Relaxed structures from a DFT study of the Σ11 (332)[1-10] symmetric tilt grain boundary in fcc Au

They can include metastable forms and reference structures, such as a clean host or a free molecule. Learned potentials proposed many of the starting structures, and made any amorphous part.

One form of the boundary (Au58), relaxed in r2SCAN:
{"group": "Pbam", "cell": {"a": 13.679, "b": 26.1, "c": 2.916}, "sites": [["Au", "2c", 0, 0.5, 0], ["Au", "4g", 0.0427, 0.2267, 0], ["Au", "4g", 0.0479, 0.8672, 0], ["Au", "4g", 0.0913, 0.4009, 0], ["Au", "4g", 0.1365, 0.9677, 0], ["Au", "4g", 0.1831, 0.6774, 0], ["Au", "4g", 0.1862, 0.3002, 0], ["Au", "4g", 0.2293, 0.0693, 0], ["Au", "4h", 0, 0.317, 0.5], ["Au", "4h", 0.0465, 0.0507, 0.5], ["Au", "4h", 0.0926, 0.5859, 0.5], ["Au", "4h", 0.1433, 0.152, 0.5], ["Au", "4h", 0.1435, 0.7733, 0.5], ["Au", "4h", 0.182, 0.4847, 0.5], ["Au", "4h", 0.2254, 0.8832, 0.5]]}

One form of the boundary (Au62), relaxed in r2SCAN:
62
Lattice="2.9164 0 0 0 13.6794 0 0 0 27.9191" pbc="T T T"
Au 2.187 12.759 0.309
Au 0.729 1.424 1.18
Au 2.187 3.975 1.496
Au 0.729 6.648 1.803
Au 2.187 9.221 2.051
Au 0.729 11.683 2.496
Au 2.187 0.346 3.382
Au 0.729 2.846 3.762
Au 2.187 5.379 3.967
Au 0.729 8.012 4.283
Au 2.187 10.57 4.679
Au 0.729 12.916 5.563
Au 2.187 1.71 6.056
Au 0.729 4.186 6.292
Au 2.187 6.725 6.417
Au 0.729 9.447 6.829
Au 2.187 11.766 7.743
Au 0.729 0.598 8.348
Au 2.187 3.03 8.716
Au 0.729 5.549 8.748
Au 2.187 8.113 8.797
Au 0.729 12.156 10.134
Au 2.187 9.833 10.903
Au 0.729 7.273 11.113
Au 0.729 2.209 11.156
Au 2.187 4.724 11.152
Au 2.187 13.611 12.06
Au 0.729 11.19 12.953
Au 2.187 8.437 13.35
Au 0.729 5.811 13.522
Au 2.187 3.299 13.649
Au 0.729 0.92 14.268
Au 2.187 12.255 15.14
Au 0.729 9.705 15.455
Au 2.187 7.032 15.763
Au 0.729 4.459 16.011
Au 2.187 1.996 16.455
Au 0.729 13.333 17.341
Au 2.187 10.834 17.721
Au 0.729 8.301 17.926
Au 2.187 5.668 18.243
Au 0.729 3.109 18.639
Au 2.187 0.763 19.522
Au 0.729 11.969 20.015
Au 2.187 9.493 20.252
Au 0.729 6.954 20.376
Au 2.187 4.232 20.788
Au 0.729 1.914 21.703
Au 2.187 13.082 22.307
Au 2.187 8.13 22.708
Au 0.729 10.65 22.675
Au 0.729 5.566 22.757
Au 2.187 1.523 24.093
Au 0.729 3.847 24.863
Au 2.187 6.406 25.072
Au 0.729 8.956 25.111
Au 2.187 11.47 25.116
Au 0.729 0.069 26.019
Au 2.187 2.489 26.913
Au 0.729 5.242 27.31
Au 2.187 7.868 27.482
Au 0.729 10.381 27.608

One form of the boundary (Au64), relaxed in r2SCAN:
64
Lattice="2.9164 0 0 0 13.6794 0 0 0 28.7912" pbc="T T T"
Au 1.458 3.426 0.659
Au 0 5.895 0.742
Au 1.458 8.42 0.84
Au 0 10.973 1.264
Au 1.458 13.352 1.914
Au 0 4.003 3.177
Au 1.458 6.498 3.198
Au 0 9.042 3.176
Au 1.458 1.655 3.831
Au 0 12.827 4.315
Au 1.458 10.448 5.071
Au 0 7.712 5.559
Au 1.458 5.213 5.707
Au 0 2.799 6.059
Au 1.458 0.323 6.548
Au 0 11.573 7.196
Au 1.458 9.055 7.673
Au 0 6.495 8.051
Au 1.458 3.998 8.332
Au 0 1.516 8.736
Au 1.458 12.735 9.332
Au 0 10.282 9.895
Au 1.458 7.802 10.254
Au 0 5.256 10.574
Au 1.458 2.71 10.941
Au 0 0.218 11.458
Au 1.458 11.469 12.13
Au 0 9.056 12.573
Au 1.458 6.568 12.779
Au 0 3.968 13.082
Au 1.458 1.377 13.583
Au 0 12.586 14.333
Au 0 7.785 15.138
Au 1.458 10.254 15.055
Au 1.458 5.26 15.236
Au 0 2.707 15.659
Au 1.458 0.327 16.309
Au 0 4.638 17.572
Au 1.458 7.181 17.594
Au 0 9.676 17.572
Au 1.458 12.024 18.226
Au 0 0.853 18.711
Au 1.458 3.231 19.466
Au 0 5.967 19.954
Au 1.458 8.467 20.102
Au 0 10.881 20.454
Au 1.458 13.357 20.943
Au 0 2.106 21.592
Au 1.458 4.625 22.069
Au 0 7.184 22.446
Au 1.458 9.682 22.728
Au 0 12.163 23.131
Au 1.458 0.945 23.727
Au 0 3.398 24.291
Au 1.458 5.878 24.65
Au 0 8.424 24.969
Au 1.458 10.97 25.337
Au 0 13.461 25.854
Au 1.458 2.211 26.526
Au 0 4.624 26.969
Au 1.458 7.112 27.174
Au 0 9.711 27.478
Au 1.458 12.302 27.979
Au 0 1.094 28.728

One form of the boundary (Au114), relaxed in r2SCAN:
114
Lattice="5.8329 0 0 2.9164 13.6794 0 0 0 25.7695" pbc="T T T"
Au 2.89 9.593 0.092
Au 5.859 9.593 0.092
Au 4.375 12.099 0.636
Au 7.291 12.073 0.602
Au 2.92 0.879 1.098
Au 5.829 0.879 1.098
Au 1.458 3.37 1.524
Au 4.375 3.373 1.528
Au 2.915 5.873 1.902
Au 5.834 5.873 1.902
Au 7.291 8.338 2.294
Au 4.375 8.357 2.256
Au 2.913 10.848 2.765
Au 5.836 10.848 2.765
Au 4.375 13.358 3.286
Au 7.291 13.365 3.292
Au 2.913 2.124 3.763
Au 5.836 2.124 3.763
Au 1.458 4.649 4.136
Au 4.375 4.616 4.096
Au 2.892 7.084 4.545
Au 5.857 7.084 4.545
Au 4.375 9.51 4.864
Au 7.291 9.531 4.883
Au 2.915 12.178 5.421
Au 5.834 12.178 5.421
Au 1.458 0.893 6.082
Au 4.375 0.901 6.108
Au 2.849 3.447 6.321
Au 5.901 3.447 6.321
Au 4.375 5.899 6.651
Au 2.896 8.175 7.263
Au 5.853 8.175 7.263
Au 4.375 10.724 7.311
Au 7.291 10.743 7.329
Au 1.458 5.634 7.719
Au 2.891 1.521 8.535
Au 5.858 1.521 8.535
Au 4.375 3.962 8.54
Au 4.375 12.812 9.114
Au 7.291 12.817 9.149
Au 2.922 10.297 9.68
Au 5.827 10.297 9.68
Au 4.375 7.788 9.81
Au 7.291 7.813 9.785
Au 2.874 5.387 10.311
Au 5.875 5.387 10.311
Au 1.458 2.884 10.67
Au 4.375 2.78 10.95
Au 2.895 0.385 11.301
Au 5.855 0.385 11.301
Au 4.375 11.563 11.825
Au 7.291 11.571 11.822
Au 2.916 9.027 12.189
Au 5.834 9.027 12.189
Au 1.458 6.583 12.534
Au 4.375 6.565 12.529
Au 2.89 4.086 12.977
Au 5.859 4.086 12.977
Au 1.458 1.606 13.487
Au 4.375 1.58 13.521
Au 2.92 12.801 13.982
Au 5.829 12.801 13.982
Au 4.375 10.307 14.412
Au 7.291 10.309 14.409
Au 2.915 7.806 14.787
Au 5.834 7.806 14.787
Au 4.375 5.322 15.141
Au 1.458 5.342 15.179
Au 2.913 2.831 15.649
Au 5.836 2.831 15.649
Au 1.458 0.314 16.176
Au 4.375 0.321 16.171
Au 2.913 11.555 16.648
Au 5.836 11.555 16.648
Au 7.291 9.031 17.021
Au 4.375 9.064 16.981
Au 2.892 6.595 17.43
Au 5.857 6.595 17.43
Au 4.375 4.169 17.749
Au 1.458 4.149 17.768
Au 2.915 1.501 18.305
Au 5.834 1.501 18.305
Au 4.375 12.779 18.992
Au 7.291 12.786 18.967
Au 2.849 10.232 19.206
Au 5.901 10.232 19.206
Au 4.375 7.78 19.536
Au 2.896 5.504 20.148
Au 5.853 5.504 20.148
Au 1.458 2.937 20.214
Au 4.375 2.955 20.195
Au 7.291 8.046 20.604
Au 4.375 9.718 21.424
Au 2.891 12.158 21.42
Au 5.858 12.158 21.42
Au 1.458 0.863 22.034
Au 4.375 0.867 21.999
Au 2.922 3.382 22.565
Au 5.827 3.382 22.565
Au 1.458 5.866 22.669
Au 4.375 5.892 22.695
Au 2.874 8.292 23.196
Au 5.875 8.292 23.196
Au 7.291 10.796 23.555
Au 4.375 10.899 23.835
Au 2.895 13.294 24.186
Au 5.855 13.294 24.186
Au 1.458 2.109 24.706
Au 4.375 2.117 24.709
Au 2.916 4.652 25.074
Au 5.834 4.652 25.074
Au 4.375 7.115 25.414
Au 7.291 7.097 25.419

The cleaved cell (Au58), relaxed in r2SCAN:
58
Lattice="2.9164 0 0 0 13.6794 0 0 0 39.1004" pbc="T T F"
Au 0.003 10.589 7.118
Au 1.461 8.197 7.334
Au 0.003 5.837 7.746
Au 1.461 3.463 8.124
Au 0.003 1.096 8.527
Au 1.461 12.346 8.768
Au 0.003 9.6 9.678
Au 1.461 7.105 10.04
Au 0.003 4.645 10.443
Au 1.461 2.166 10.842
Au 0.003 13.339 11.134
Au 1.461 10.929 11.703
Au 0.003 8.395 12.23
Au 1.461 5.898 12.657
Au 0.003 3.416 13.038
Au 1.461 0.91 13.401
Au 0.003 12.143 13.857
Au 1.461 9.657 14.366
Au 0.003 7.15 14.842
Au 1.461 4.702 15.264
Au 0.003 2.183 15.601
Au 1.461 13.365 16.061
Au 0.003 10.948 16.504
Au 1.461 8.333 17.003
Au 0.003 5.956 17.644
Au 1.461 3.456 17.793
Au 0.003 0.909 18.222
Au 1.461 12.264 18.946
Au 0.003 9.711 18.952
Au 0.003 2.871 20.148
Au 1.461 5.425 20.154
Au 0.003 7.749 20.878
Au 1.461 10.295 21.307
Au 0.003 12.796 21.456
Au 1.461 1.493 22.097
Au 0.003 4.108 22.597
Au 1.461 6.525 23.039
Au 0.003 9.023 23.499
Au 1.461 11.542 23.837
Au 0.003 0.31 24.258
Au 1.461 2.818 24.734
Au 0.003 5.303 25.243
Au 1.461 7.75 25.699
Au 0.003 10.256 26.063
Au 1.461 12.738 26.444
Au 0.003 1.555 26.871
Au 1.461 4.089 27.398
Au 0.003 6.499 27.966
Au 1.461 9.006 28.258
Au 0.003 11.485 28.657
Au 1.461 0.265 29.061
Au 0.003 2.76 29.423
Au 1.461 5.506 30.333
Au 0.003 7.936 30.573
Au 1.461 10.302 30.976
Au 0.003 12.676 31.354
Au 1.461 1.358 31.767
Au 0.003 3.75 31.982
